Relaxed structures from a DFT study of the aqueous cleavage of the Si-Cl bond of Si(SiH3)3-Cl (a cluster model of silicon after a halogen's etch) by F⁻; 2 further explicit waters

They can include metastable forms and fragments. Learned potentials proposed many of the starting structures.

The reactants' complex (1 Cl, 1 F, 13 H, 2 O and 4 Si atoms, charge -1, singlet), relaxed in B3LYP-D4 in a continuum of water:
21
pbc="F F F"
Si 0.093 -2.124 0.558
Si 1.199 -0.293 -0.394
Si 2.732 0.839 0.969
Si -0.031 1.065 -1.856
Cl 2.494 -1.256 -1.89
F -2.723 0.869 0.992
O -0.267 0.808 1.389
O -3.712 -0.371 -1.018
H -1.373 -2.018 0.348
H 0.36 -2.183 2.02
H 0.559 -3.399 -0.05
H 4.129 0.513 0.577
H 2.545 2.308 0.84
H 2.547 0.461 2.395
H -0.97 0.219 -2.642
H 0.918 1.705 -2.807
H -0.806 2.128 -1.172
H -0.154 0.484 2.294
H -1.28 0.829 1.23
H -2.965 -0.69 -1.544
H -3.296 0.109 -0.239

The products' complex (1 Cl, 1 F, 13 H, 2 O and 4 Si atoms, charge -1, singlet), relaxed in B3LYP-D4 in a continuum of water:
21
pbc="F F F"
Si 0.064 -1.848 0.723
Si -1.503 -0.254 0.002
Si -1.446 0.195 -2.302
Si -1.677 1.645 1.371
Cl 1.078 1.155 -0.393
F -2.979 -1.033 0.221
O 2.596 1.042 2.388
O 2.913 -0.746 -2.143
H 0.856 -1.368 1.884
H 0.994 -2.248 -0.364
H -0.659 -3.079 1.161
H -0.294 -0.463 -2.969
H -1.403 1.653 -2.583
H -2.688 -0.34 -2.936
H -0.639 1.664 2.432
H -3.006 1.633 2.053
H -1.596 2.904 0.588
H 2.272 0.232 2.81
H 2.119 1.068 1.529
H 2.334 -0.168 -1.597
H 2.663 -1.644 -1.878

An intermediate (1 Cl, 1 F, 13 H, 2 O and 4 Si atoms, charge -1, singlet), relaxed in B3LYP-D4 in a continuum of water:
21
pbc="F F F"
Si -2.314 -0.337 -2.237
Si -0.702 -0.067 -0.564
Si -0.169 2.132 0.026
Si -0.719 -1.643 1.165
Cl -2.97 0.664 0.763
F 0.722 -0.532 -1.422
O 2.405 0.422 2.316
O 3.163 -0.596 -0.155
H -2.999 0.944 -2.551
H -1.681 -0.812 -3.506
H -3.335 -1.348 -1.86
H 1.209 2.481 -0.435
H -0.201 2.342 1.495
H -1.096 3.103 -0.614
H -1.916 -2.52 1.08
H 0.479 -2.533 1.076
H -0.69 -1.005 2.505
H 2.374 1.383 2.206
H 2.681 0.078 1.435
H 3.432 -1.522 -0.055
H 2.33 -0.632 -0.668
